Relaxed structures from a DFT study of the intrinsic stacking fault on (111) in a random zinc-blende Ga0.25In0.75As alloy

They can include metastable forms and reference structures, such as a clean host or a free molecule. Learned potentials proposed many of the starting structures, and made any amorphous part.

The alloy (72 As, 18 Ga and 54 In atoms), relaxed in r2SCAN:
144
Lattice="12.7214 -7.3447 0 0 14.6894 0 0 -2.4482 20.7967" pbc="T T T"
In 4.298 -2.376 0.358
Ga 2.186 1.258 0.392
Ga 4.227 4.804 0.444
In 6.38 8.538 0.382
In 2.159 8.558 0.419
In 0.065 12.264 0.385
In 10.636 -6.126 0.452
In 8.43 -2.399 0.454
Ga 6.292 1.226 0.478
In 10.539 1.213 0.508
In 8.422 4.814 0.45
In 0.016 4.879 0.455
As 2.11 1.258 2.87
As 4.201 4.88 2.902
As 4.434 -2.345 3.021
As 6.442 1.138 2.99
As 2.151 8.628 3.043
As 6.415 8.568 3.012
As 0.042 12.219 3.002
As 10.564 -6.137 3.074
As 8.475 -2.329 3.1
As 12.547 -2.349 3.091
As 8.48 4.675 3.087
As 10.49 1.144 3.158
In 2.189 -1.197 3.823
In 4.277 2.413 3.818
In 6.362 6.064 3.835
In 12.703 -4.86 3.899
Ga 6.447 -1.185 3.914
Ga 8.441 2.322 3.897
In 12.68 2.421 3.918
In 2.078 6.135 3.87
In 10.59 6.051 3.891
In 4.315 9.856 3.911
In 8.477 -4.814 3.977
Ga 10.509 -1.207 3.953
As 6.485 -1.266 6.434
As 2.115 -1.176 6.446
As 8.44 2.267 6.392
As 12.583 -4.802 6.544
As 10.487 -1.284 6.452
As 4.205 2.43 6.454
As 6.363 6.094 6.457
As 10.581 6.086 6.512
As 2.109 6.157 6.501
As 0.037 9.801 6.532
As 4.407 9.885 6.546
As 8.462 -4.756 6.619
Ga 10.542 -3.619 7.337
In 4.309 -0.048 7.311
Ga 8.494 -0.049 7.296
In 10.538 3.59 7.344
In 8.465 7.391 7.335
In 12.693 -7.306 7.381
Ga 6.398 -3.586 7.366
In 12.633 -0.023 7.364
In 6.363 3.623 7.362
In 2.092 3.689 7.396
In 4.269 7.372 7.379
In 2.195 11.062 7.377
As 10.605 -3.643 9.812
As 8.575 0.102 9.813
As 6.258 -3.59 9.863
As 4.27 -0.13 9.94
As 8.456 7.329 9.948
As 0.009 0 10.006
As 12.601 0.097 10.003
As 10.569 3.568 9.981
As 2.224 3.725 10.03
As 6.259 3.711 10.009
As 4.229 7.227 10.004
As 2.246 11.087 10.009
In 8.462 -2.388 10.718
In 10.567 -6.092 10.818
Ga 4.267 -2.43 10.803
In 12.718 -2.41 10.815
In 6.363 1.194 10.808
Ga 10.566 1.253 10.802
Ga 4.248 4.898 10.825
In 2.122 8.581 10.817
In 6.334 8.602 10.815
In 2.193 1.202 10.859
In 8.463 4.879 10.902
In 0 12.191 10.855
As 4.247 -2.36 13.311
As 10.558 1.366 13.32
As 4.267 4.905 13.309
As 12.708 -2.453 13.448
As 8.463 -2.423 13.368
As 2.169 8.587 13.439
As 10.493 -6.178 13.469
As 2.217 1.112 13.497
As 6.237 1.154 13.452
As 12.632 4.806 13.494
As 8.574 4.958 13.55
As 6.479 8.533 13.46
In 12.692 -7.381 14.301
In 6.334 -3.655 14.319
In 10.553 -3.685 14.309
Ga 4.248 -0.076 14.279
In 8.468 0.04 14.268
In 12.7 0.067 14.278
In 2.164 3.64 14.271
In 6.372 3.656 14.279
Ga 10.588 3.683 14.268
In 4.297 7.337 14.331
Ga 8.476 7.343 14.316
In 2.162 11.049 14.337
As 4.237 -0.203 16.789
As 10.626 3.679 16.758
As 8.322 7.42 16.809
As 12.697 -7.34 16.927
As 10.572 -3.626 16.936
As 8.501 0.003 16.899
As 6.327 3.622 16.912
As 2.141 3.651 16.906
As 0.174 7.456 16.925
As 6.228 -3.726 16.981
As 4.256 7.434 16.99
As 2.268 10.971 16.999
In 8.478 4.909 17.691
Ga 6.316 8.595 17.727
In 10.519 -6.12 17.751
Ga 4.251 -2.473 17.81
In 8.391 -2.454 17.796
In 6.299 1.135 17.79
In 2.174 1.163 17.778
In 10.657 1.236 17.754
In 4.243 4.919 17.819
In 0.024 4.952 17.765
Ga 2.217 8.613 17.763
In 0.055 12.21 17.752
As 6.377 8.55 20.203
As 2.186 8.567 20.236
As 4.249 -2.306 20.322
As 8.527 4.838 20.33
As 10.568 -6.102 20.375
As 0.146 -2.36 20.389
As 12.697 -2.439 20.391
As 8.315 -2.35 20.421
As 2.21 1.167 20.435
As 10.615 1.228 20.374
As 4.253 4.705 20.436
As 6.228 1.121 20.453

The alloy (72 As, 18 Ga and 54 In atoms), relaxed in r2SCAN:
144
Lattice="12.7214 -7.3447 0 0 14.6894 0 2.1202 1.2241 20.7963" pbc="T T T"
In 4.3 -2.37 0.365
Ga 2.189 1.253 0.392
Ga 4.231 4.812 0.444
In 8.425 4.811 0.446
In 6.365 8.539 0.387
In 2.156 8.552 0.421
In 0.055 12.268 0.387
In 12.731 -2.458 0.451
In 8.434 -2.405 0.456
Ga 6.289 1.226 0.475
In 10.543 1.22 0.502
In 10.641 8.573 0.451
As 2.107 1.246 2.867
As 4.207 4.88 2.905
As 6.44 1.135 2.989
As 12.758 4.873 3.007
As 2.147 8.622 3.046
As 6.407 8.567 3.014
As 4.433 12.336 3.026
As 8.472 -2.335 3.102
As 12.545 -2.348 3.084
As 8.474 4.669 3.083
As 10.566 8.55 3.074
As 10.492 1.142 3.15
In 4.269 2.407 3.809
In 6.366 6.069 3.844
In 2.191 13.484 3.829
In 12.707 -4.857 3.89
Ga 6.442 -1.186 3.912
Ga 10.508 -1.209 3.946
Ga 8.445 2.318 3.895
In 12.677 2.419 3.922
In 10.581 6.047 3.892
In 2.079 6.128 3.868
In 4.309 9.85 3.928
In 8.476 9.866 3.974
As 6.479 -1.261 6.43
As 10.49 -1.282 6.442
As 8.453 2.267 6.39
As 4.192 2.428 6.442
As 12.593 -4.791 6.533
As 12.761 2.453 6.538
As 6.38 6.115 6.468
As 10.576 6.084 6.513
As 2.119 6.154 6.498
As 2.129 13.511 6.453
As 4.411 9.882 6.565
As 8.468 9.929 6.615
Ga 10.545 -3.618 7.316
Ga 8.492 -0.057 7.283
In 4.313 -0.039 7.339
In 6.357 3.624 7.304
In 12.694 7.389 7.339
In 12.642 -0.032 7.359
In 10.548 3.591 7.367
In 2.095 3.694 7.414
In 4.271 7.363 7.401
In 8.483 7.399 7.384
In 2.193 11.059 7.391
Ga 6.411 11.109 7.359
As 10.606 -3.651 9.788
As 8.57 0.076 9.795
As 6.282 11.107 9.849
As 6.236 3.701 9.937
As 4.276 -0.118 9.976
As 12.609 0.07 9.996
As 10.58 3.561 10.011
As 4.221 7.206 10.032
As 8.485 7.338 10.007
As 12.728 7.35 9.954
As 2.244 11.08 10.024
As 2.218 3.725 10.055
In 8.49 -2.403 10.744
In 12.694 -2.432 10.839
In 6.391 1.22 10.794
Ga 10.561 1.213 10.762
In 2.111 8.572 10.839
In 6.324 8.614 10.796
Ga 4.286 12.247 10.781
In 2.162 1.197 10.866
In 8.417 4.843 10.859
Ga 4.264 4.863 10.851
In 12.732 4.886 10.861
In 10.62 8.621 10.853
As 10.556 1.232 13.26
As 4.308 12.26 13.27
As 8.602 -2.499 13.408
As 6.369 1.312 13.439
As 4.331 4.79 13.351
As 6.375 8.601 13.432
As 12.604 -2.531 13.481
As 2.04 1.133 13.503
As 8.334 4.84 13.493
As 12.688 5.047 13.502
As 2.103 8.573 13.467
As 10.698 8.645 13.518
Ga 10.581 -3.682 14.32
In 4.271 -0.011 14.331
In 8.479 -0.01 14.322
In 12.646 -0.011 14.261
In 2.117 3.646 14.272
Ga 6.333 3.626 14.293
In 10.559 3.673 14.264
In 4.262 7.283 14.267
In 8.51 7.347 14.298
Ga 12.707 7.395 14.309
In 2.162 11.096 14.281
In 6.402 11.059 14.33
As 10.433 -3.591 16.811
As 6.334 3.49 16.798
As 12.741 7.381 16.789
As 12.681 0.056 16.898
As 2.107 3.69 16.904
As 10.609 3.658 16.898
As 4.256 7.308 16.903
As 8.462 7.299 16.928
As 2.321 11.135 16.927
As 4.378 -0.063 16.995
As 8.36 -0.055 16.983
As 6.37 11.13 16.99
Ga 8.434 -2.415 17.737
In 12.642 -2.437 17.724
In 12.778 4.91 17.719
In 2.139 8.622 17.743
In 10.594 8.601 17.723
In 2.183 1.21 17.751
Ga 6.365 1.199 17.785
In 10.516 1.212 17.815
In 4.284 4.84 17.811
In 8.416 4.806 17.79
In 6.359 8.598 17.791
Ga 4.339 12.289 17.799
As 8.495 -2.466 20.21
As 6.369 1.365 20.307
As 12.735 4.903 20.35
As 4.305 12.242 20.262
As 12.691 -2.425 20.354
As 2.269 1.318 20.387
As 10.438 1.32 20.434
As 6.368 8.38 20.416
As 10.644 8.519 20.354
As 2.093 8.581 20.373
As 4.329 4.842 20.458
As 8.347 4.794 20.452

The alloy (72 As, 18 Ga and 54 In atoms), relaxed in r2SCAN:
144
Lattice="12.7214 -7.3447 0 0 14.6894 0 -2.1202 1.2241 20.7961" pbc="T T T"
In 4.3 -2.371 0.355
Ga 2.192 1.26 0.393
Ga 4.224 4.812 0.445
In 8.431 4.819 0.448
In 6.369 8.534 0.382
In 2.166 8.556 0.417
In 0.059 12.262 0.388
In 10.631 -6.119 0.452
In 8.433 -2.394 0.459
Ga 6.296 1.221 0.473
In 10.531 1.223 0.511
In 0.013 4.876 0.458
As 2.114 1.254 2.87
As 4.203 4.877 2.904
As 4.439 -2.353 3.019
As 6.449 1.131 2.987
As 2.153 8.628 3.04
As 6.418 8.562 3.011
As 0.043 12.215 3.007
As 8.476 -2.33 3.103
As 8.481 4.671 3.087
As -0.17 4.995 3.093
As 10.564 8.546 3.073
As 10.49 1.143 3.16
In 2.196 -1.202 3.821
In 4.283 2.405 3.813
In 6.363 6.062 3.838
Ga 6.444 -1.187 3.917
Ga 8.443 2.32 3.905
In -0.02 2.484 3.89
In 10.589 6.045 3.897
In 2.084 6.138 3.867
In -0.041 9.762 3.924
In 4.318 9.848 3.915
In 8.481 -4.816 3.973
Ga 10.511 -1.21 3.952
As 6.474 -1.264 6.437
As 2.119 -1.178 6.445
As 8.434 2.268 6.402
As 4.206 2.419 6.447
As 10.487 -1.282 6.45
As -0.148 2.551 6.532
As 6.36 6.101 6.461
As 10.571 6.085 6.517
As 2.119 6.171 6.495
As 0.033 9.799 6.54
As 4.411 9.877 6.549
As 8.466 -4.751 6.614
Ga 10.54 -3.611 7.347
In 4.302 -0.052 7.346
Ga 8.49 -0.058 7.291
In -0.031 0.045 7.35
In 8.46 7.401 7.343
Ga 6.401 -3.588 7.355
In 6.351 3.629 7.357
In 10.535 3.588 7.362
In 2.092 3.694 7.35
In -0.084 7.314 7.365
In 4.275 7.37 7.415
In 2.199 11.057 7.372
As 6.268 -3.603 9.846
As 10.604 -3.642 9.831
As 8.572 0.073 9.802
As 4.265 -0.142 9.986
As 0.013 0.005 9.967
As 10.571 3.555 10.005
As 2.223 3.723 9.973
As 6.237 3.718 10.002
As 4.236 7.22 10.05
As 8.454 7.343 9.956
As -0.109 7.409 10.002
As 2.262 11.071 10.001
In 10.585 -6.1 10.815
Ga 4.29 -2.467 10.813
In 8.449 -2.407 10.752
In 2.171 1.228 10.839
In 6.379 1.204 10.785
Ga 10.568 1.211 10.774
In 0.02 4.902 10.831
Ga 4.211 4.873 10.846
In 2.113 8.575 10.834
In 0.023 12.206 10.811
In 8.444 4.884 10.876
In 6.341 8.617 10.859
As 4.371 -2.509 13.32
As 10.575 1.217 13.273
As 4.107 4.836 13.344
As 8.378 -2.515 13.417
As 6.356 1.24 13.419
As 0.05 12.264 13.436
As 2.122 1.314 13.473
As 0.08 4.783 13.474
As 8.457 5.053 13.511
As 10.514 8.502 13.465
As 2.13 8.578 13.46
As 6.455 8.646 13.52
Ga 6.351 -3.666 14.277
In 10.567 -3.702 14.302
In 4.235 -0.035 14.314
In 8.471 -0.022 14.274
Ga 2.129 3.637 14.291
In 6.309 3.72 14.276
In 10.612 3.692 14.285
In -0.02 7.307 14.257
In 4.275 7.311 14.273
Ga 8.476 7.407 14.298
In 2.196 11.047 14.331
In 0.005 0.027 14.37
As 2.118 3.501 16.798
As 8.508 7.384 16.78
As 6.196 11.109 16.78
As 10.575 -3.66 16.927
As 8.47 0.051 16.907
As 6.356 3.68 16.906
As 10.786 3.765 16.932
As -0.005 7.33 16.896
As 4.223 7.286 16.908
As 4.116 -0.067 16.978
As 0.131 -0.047 17.022
As 2.148 11.128 16.99
Ga 4.204 -2.418 17.745
In 8.394 -2.438 17.738
In 8.535 4.914 17.72
In 6.352 8.606 17.693
In 10.655 -6.135 17.779
Ga 2.133 1.206 17.787
In 6.28 1.213 17.776
In 10.62 1.277 17.798
In 0.046 4.85 17.783
In 4.176 4.816 17.825
In 2.122 8.592 17.774
Ga 0.098 12.282 17.775
As 0.065 12.239 20.244
As 4.261 12.221 20.215
As 2.132 1.369 20.308
As 6.402 8.519 20.331
As 8.444 -2.424 20.365
As 10.572 1.235 20.413
As -1.975 1.318 20.408
As 6.199 1.322 20.407
As 0.088 4.843 20.439
As 8.495 4.903 20.351
As 2.13 8.377 20.404
As 4.108 4.798 20.475

The alloy (72 As, 18 Ga and 54 In atoms), relaxed in r2SCAN:
144
Lattice="12.7214 -7.3447 0 0 14.6894 0 2.1202 1.2241 20.7972" pbc="T T T"
In 4.289 -2.369 0.379
Ga 2.194 1.26 0.419
Ga 4.234 4.816 0.423
In 6.356 8.54 0.405
In 2.161 8.551 0.4
In 10.635 8.563 0.422
In 0.048 12.274 0.371
In 12.738 -2.455 0.478
In 8.42 -2.411 0.452
Ga 6.285 1.227 0.459
In 10.539 1.215 0.506
In 8.429 4.81 0.482
As 2.112 1.255 2.889
As 4.207 4.885 2.887
As 6.442 1.136 2.977
As 12.757 4.877 2.992
As 2.152 8.623 3.026
As 6.405 8.568 3.029
As 4.428 12.338 3.039
As 8.47 -2.332 3.098
As 12.552 -2.345 3.108
As 8.483 4.672 3.114
As 10.566 8.546 3.053
As 10.49 1.14 3.155
In 4.283 2.417 3.81
In 6.359 6.064 3.845
In 2.182 13.487 3.835
In 12.696 -4.862 3.896
Ga 6.442 -1.184 3.91
Ga 8.441 2.314 3.9
In 12.682 2.421 3.901
In 2.09 6.138 3.871
In 10.594 6.056 3.907
In 4.303 9.849 3.932
Ga 10.506 -1.211 3.952
In 8.482 9.87 3.966
As 6.474 -1.266 6.425
As 10.483 -1.288 6.45
As 8.441 2.257 6.396
As 4.206 2.429 6.443
As 12.579 -4.797 6.541
As 12.762 2.453 6.515
As 6.363 6.101 6.469
As 10.584 6.088 6.528
As 2.123 6.164 6.5
As 2.108 13.51 6.46
As 4.395 9.875 6.569
As 8.463 9.932 6.607
Ga 10.537 -3.622 7.337
Ga 8.485 -0.065 7.29
In 4.304 -0.045 7.32
In 12.638 -0.027 7.348
In 6.363 3.623 7.345
In 10.547 3.581 7.342
In 8.468 7.398 7.349
Ga 6.398 11.101 7.347
In 2.095 3.694 7.377
In 4.275 7.363 7.428
In 12.693 7.397 7.392
In 2.183 11.059 7.398
As 10.602 -3.653 9.815
As 8.566 0.064 9.804
As 6.263 11.098 9.835
As 4.272 -0.126 9.953
As 12.617 0.082 9.983
As 10.594 3.543 9.98
As 2.233 3.734 10.008
As 6.267 3.708 9.987
As 8.467 7.341 9.964
As 12.741 7.374 10.018
As 2.228 11.081 10.032
As 4.244 7.212 10.066
In 8.458 -2.419 10.741
In 12.722 -2.421 10.794
In 6.378 1.202 10.786
Ga 10.561 1.204 10.756
In 8.479 4.866 10.845
In 2.12 8.57 10.84
In 6.346 8.626 10.827
Ga 4.273 12.245 10.772
In 2.205 1.235 10.866
Ga 4.258 4.857 10.852
In 12.713 4.884 10.862
In 10.576 8.602 10.857
As 10.532 1.186 13.241
As 4.256 12.256 13.25
As 4.294 4.768 13.34
As 8.444 -2.58 13.395
As 12.7 -2.472 13.416
As 6.287 1.246 13.422
As 2.25 1.297 13.498
As 8.601 4.952 13.468
As 12.609 5.008 13.495
As 10.496 8.535 13.515
As 2.126 8.572 13.459
As 6.47 8.646 13.468
In 12.638 2.457 14.232
In 6.388 6.123 14.249
In 12.716 -4.936 14.307
In 10.54 -1.251 14.262
In 6.349 -1.238 14.335
Ga 4.306 2.446 14.271
In 8.457 2.452 14.273
In 2.165 6.06 14.264
Ga 10.569 6.167 14.303
In 4.276 9.85 14.294
Ga 8.49 9.801 14.311
In 2.162 13.473 14.285
As 4.4 2.393 16.782
As 10.575 6.105 16.788
As 8.476 9.952 16.81
As 12.775 -4.934 16.928
As 10.456 -1.278 16.909
As 8.345 2.372 16.912
As 12.64 2.397 16.867
As 2.143 6.105 16.902
As 6.346 6.16 16.879
As 4.253 9.97 16.939
As 2.278 13.382 16.933
As 6.363 -1.197 17.013
Ga 8.428 -2.422 17.723
In 2.248 1.206 17.741
In 12.741 4.883 17.714
In 2.125 8.61 17.742
In 6.377 8.634 17.75
In 10.567 8.577 17.721
In 12.675 -2.442 17.753
Ga 6.354 1.21 17.773
In 10.501 1.194 17.807
In 4.275 4.84 17.805
In 8.442 4.859 17.787
Ga 4.322 12.286 17.787
As 8.474 -2.473 20.212
As 6.356 1.363 20.312
As 4.301 12.246 20.26
As 12.697 -2.415 20.384
As 2.291 1.33 20.384
As 10.434 1.314 20.43
As 12.722 4.897 20.354
As 6.377 8.383 20.387
As 10.618 8.503 20.362
As 2.09 8.577 20.38
As 4.323 4.839 20.461
As 8.364 4.805 20.456

The alloy (72 As, 18 Ga and 54 In atoms), relaxed in r2SCAN:
144
Lattice="12.7214 -7.3447 0 0 14.6894 0 -2.1202 1.2241 20.7984" pbc="T T T"
In 4.274 -2.365 0.378
In 8.434 -2.391 0.438
Ga 2.192 1.261 0.383
Ga 4.229 4.816 0.44
In 6.36 8.536 0.398
In 2.162 8.573 0.398
In 0.053 12.274 0.379
In 10.636 -6.118 0.458
Ga 6.298 1.219 0.477
In 10.524 1.212 0.497
In 8.435 4.809 0.461
In 0.005 4.881 0.487
As 2.112 1.253 2.864
As 4.208 4.884 2.9
As 4.424 -2.352 3.038
As 6.448 1.132 2.987
As 2.153 8.634 3.024
As 6.407 8.563 3.026
As 0.039 12.224 2.998
As 8.476 -2.328 3.088
As 10.483 1.138 3.149
As 8.481 4.668 3.1
As -0.175 4.999 3.114
As 10.567 8.551 3.079
In 2.185 -1.196 3.835
In 4.28 2.411 3.804
Ga 6.446 -1.19 3.909
Ga 8.443 2.315 3.906
In -0.013 2.484 3.898
In 10.588 6.049 3.9
In 2.088 6.145 3.861
In 6.364 6.062 3.851
In -0.046 9.764 3.895
In 4.308 9.849 3.932
In 8.476 -4.813 3.966
Ga 10.503 -1.208 3.96
As 6.482 -1.27 6.428
As 8.446 2.257 6.403
As 4.215 2.427 6.439
As 10.484 -1.286 6.458
As 2.118 -1.177 6.457
As -0.134 2.549 6.54
As 6.37 6.1 6.475
As 10.582 6.083 6.521
As 2.127 6.167 6.491
As 0.037 9.795 6.509
As 8.462 -4.755 6.609
As 4.404 9.873 6.569
Ga 10.539 -3.624 7.334
Ga 8.486 -0.064 7.306
In 4.314 -0.046 7.319
In 10.549 3.582 7.35
In -0.079 7.317 7.346
Ga 6.4 -3.587 7.361
In -0.028 0.048 7.37
In 6.369 3.622 7.352
In 2.105 3.696 7.367
In 4.276 7.362 7.427
In 8.473 7.4 7.352
In 2.183 11.054 7.377
As 10.596 -3.659 9.812
As 8.558 0.068 9.828
As 6.256 -3.589 9.851
As 4.277 -0.129 9.951
As 0.008 0.017 9.991
As 10.586 3.544 9.988
As 2.236 3.729 9.996
As 6.271 3.713 9.996
As 8.463 7.347 9.968
As -0.109 7.419 9.98
As 2.219 11.071 10.009
As 4.231 7.21 10.065
Ga 4.248 -2.449 10.768
In 8.461 -2.422 10.756
In 2.192 1.22 10.822
In 6.368 1.212 10.817
Ga 10.568 1.204 10.765
In 0.001 4.91 10.779
Ga 4.257 4.856 10.85
In 2.107 8.57 10.841
In 6.333 8.621 10.827
In -0.006 12.223 10.846
In 10.584 -6.093 10.855
In 8.481 4.879 10.866
As 4.207 12.248 13.245
As 10.562 1.194 13.252
As 4.288 4.765 13.337
As 8.463 -2.592 13.413
As 2.228 1.273 13.446
As -0.013 4.852 13.398
As 6.267 1.265 13.459
As 8.616 4.973 13.494
As 10.526 8.523 13.513
As 2.114 8.574 13.462
As 6.46 8.633 13.467
As -0.093 12.353 13.476
In 2.156 6.058 14.244
In 6.321 -1.262 14.265
In 2.14 -1.199 14.339
In 10.573 -1.249 14.254
In 0.019 2.401 14.322
Ga 4.228 2.443 14.261
In 8.477 2.458 14.254
In 6.378 6.113 14.273
Ga 10.618 6.162 14.325
In -0.067 9.832 14.28
In 4.266 9.844 14.294
Ga 8.505 9.759 14.283
As 8.532 -4.918 16.766
As 4.103 2.391 16.771
As 10.74 6.065 16.822
As 6.21 -1.295 16.912
As 10.613 -1.215 16.894
As 8.435 2.404 16.882
As 6.325 6.099 16.91
As 2.131 6.15 16.876
As -0.005 9.948 16.931
As 4.233 9.965 16.939
As 2.144 -1.196 17.016
As 0.153 2.382 16.953
In 10.671 -6.143 17.739
In 8.439 -2.458 17.726
In 6.249 1.211 17.732
In 8.528 4.89 17.719
In 6.365 8.603 17.731
Ga 0.062 12.297 17.722
Ga 4.19 -2.408 17.782
Ga 2.157 1.208 17.779
In 10.608 1.264 17.794
In 4.191 4.822 17.816
In 0.033 4.877 17.813
In 2.121 8.62 17.767
As 0.05 12.257 20.214
As 2.141 1.367 20.314
As 4.234 12.23 20.254
As 8.457 -2.426 20.363
As 10.572 1.23 20.417
As -1.975 1.327 20.382
As 6.187 1.325 20.377
As 8.498 4.895 20.358
As 2.128 8.381 20.402
As 6.399 8.515 20.371
As 4.115 4.793 20.476
As 0.078 4.855 20.468

The alloy (72 As, 18 Ga and 54 In atoms), relaxed in r2SCAN:
144
Lattice="12.7214 -7.3447 0 0 14.6894 0 0 -2.4482 20.7976" pbc="T T T"
In 4.291 -2.38 0.387
Ga 2.186 1.272 0.4
Ga 4.232 4.809 0.449
In 6.366 8.544 0.375
In 2.163 8.555 0.398
In 0.063 12.279 0.381
In 10.635 -6.114 0.453
In 8.432 -2.4 0.451
Ga 6.3 1.225 0.461
In 10.529 1.195 0.517
In 8.422 4.81 0.472
In 0.012 4.88 0.451
As 2.11 1.262 2.876
As 4.207 4.881 2.906
As 4.429 -2.354 3.044
As 6.451 1.136 2.978
As 2.153 8.624 3.024
As 6.405 8.568 3.008
As 0.044 12.226 3.001
As 10.569 -6.138 3.075
As 12.546 -2.35 3.089
As 8.475 -2.332 3.096
As 8.478 4.671 3.108
As 10.484 1.134 3.163
In 2.187 -1.192 3.835
In 4.285 2.409 3.81
In 6.362 6.07 3.846
In 12.704 -4.856 3.904
Ga 6.447 -1.184 3.908
Ga 8.442 2.316 3.91
In 12.679 2.419 3.895
In 2.08 6.136 3.86
In 10.592 6.051 3.901
In 4.307 9.844 3.928
In 8.475 -4.819 3.965
Ga 10.508 -1.215 3.958
As 6.479 -1.261 6.426
As 8.442 2.262 6.406
As 4.212 2.429 6.444
As 12.586 -4.792 6.547
As 10.486 -1.286 6.456
As 2.116 -1.168 6.459
As 6.368 6.107 6.468
As 10.583 6.09 6.524
As 2.119 6.167 6.489
As 0.034 9.8 6.509
As 8.465 -4.754 6.607
As 4.4 9.878 6.562
Ga 6.401 -3.585 7.343
Ga 10.54 -3.62 7.34
Ga 8.488 -0.063 7.303
In 4.312 -0.043 7.331
In 12.639 -0.023 7.349
In 10.546 3.587 7.349
In 12.692 -7.293 7.387
In 6.363 3.629 7.351
In 2.104 3.699 7.376
In 4.272 7.364 7.412
In 8.471 7.401 7.352
In 2.179 11.061 7.372
As 10.605 -3.656 9.818
As 6.262 -3.593 9.828
As 8.566 0.059 9.823
As 4.274 -0.135 9.964
As 0.008 0.014 10.012
As 12.615 0.077 9.984
As 10.581 3.543 9.988
As 2.239 3.729 10.006
As 6.261 3.708 9.996
As 4.232 7.206 10.047
As 8.461 7.34 9.968
As 2.216 11.074 10.003
Ga 4.257 -2.466 10.753
In 8.46 -2.431 10.751
In 2.193 1.223 10.847
In 6.377 1.204 10.806
Ga 10.568 1.206 10.767
In 0.011 4.918 10.793
In 2.119 8.572 10.824
In 6.328 8.622 10.806
In 10.574 -6.089 10.856
Ga 4.256 4.865 10.861
In 8.468 4.87 10.865
In 12.709 4.869 10.862
As 4.226 -2.473 13.226
As 10.56 1.199 13.255
As 8.45 -2.6 13.407
As 6.282 1.26 13.444
As 4.288 4.791 13.352
As 0.002 4.873 13.416
As 2.139 8.585 13.442
As 6.437 8.646 13.442
As 10.496 -6.152 13.513
As 2.231 1.29 13.475
As 8.592 4.965 13.491
As 12.614 4.991 13.496
In 10.556 -1.252 14.231
Ga 4.265 2.461 14.244
Ga 8.458 -4.932 14.299
In 12.714 -4.932 14.315
In 6.313 -1.263 14.255
In 2.163 -1.22 14.269
In 8.477 2.454 14.279
In 12.678 2.451 14.286
In 2.163 6.096 14.288
In 6.381 6.149 14.289
Ga 10.586 6.169 14.293
In 4.269 9.838 14.353
As 4.254 2.499 16.734
As 8.341 -4.951 16.797
As 10.65 6.1 16.772
As 2.288 -1.305 16.916
As 6.201 -1.306 16.901
As 10.538 -1.251 16.865
As 0.02 2.442 16.941
As 8.471 2.417 16.914
As 2.144 6.274 16.935
As 6.345 6.278 16.934
As 0.126 9.716 16.936
As 4.249 9.84 17.026
In 10.538 -6.126 17.712
In 8.386 -2.482 17.747
In 8.485 4.926 17.726
Ga 6.322 8.622 17.722
In 0.078 12.232 17.741
Ga 4.25 -2.474 17.842
In 2.195 1.198 17.773
In 6.295 1.181 17.78
In 10.637 1.2 17.79
In 0.005 4.948 17.76
In 4.246 4.923 17.769
Ga 2.197 8.612 17.753
As 2.183 8.573 20.238
As 6.369 8.564 20.21
As 10.568 -6.096 20.351
As 8.316 -2.361 20.388
As 12.69 -2.438 20.392
As 0.15 -2.337 20.385
As 4.244 -2.314 20.354
As 2.215 1.182 20.44
As 10.614 1.214 20.412
As 4.254 4.694 20.4
As 8.523 4.838 20.366
As 6.23 1.131 20.452
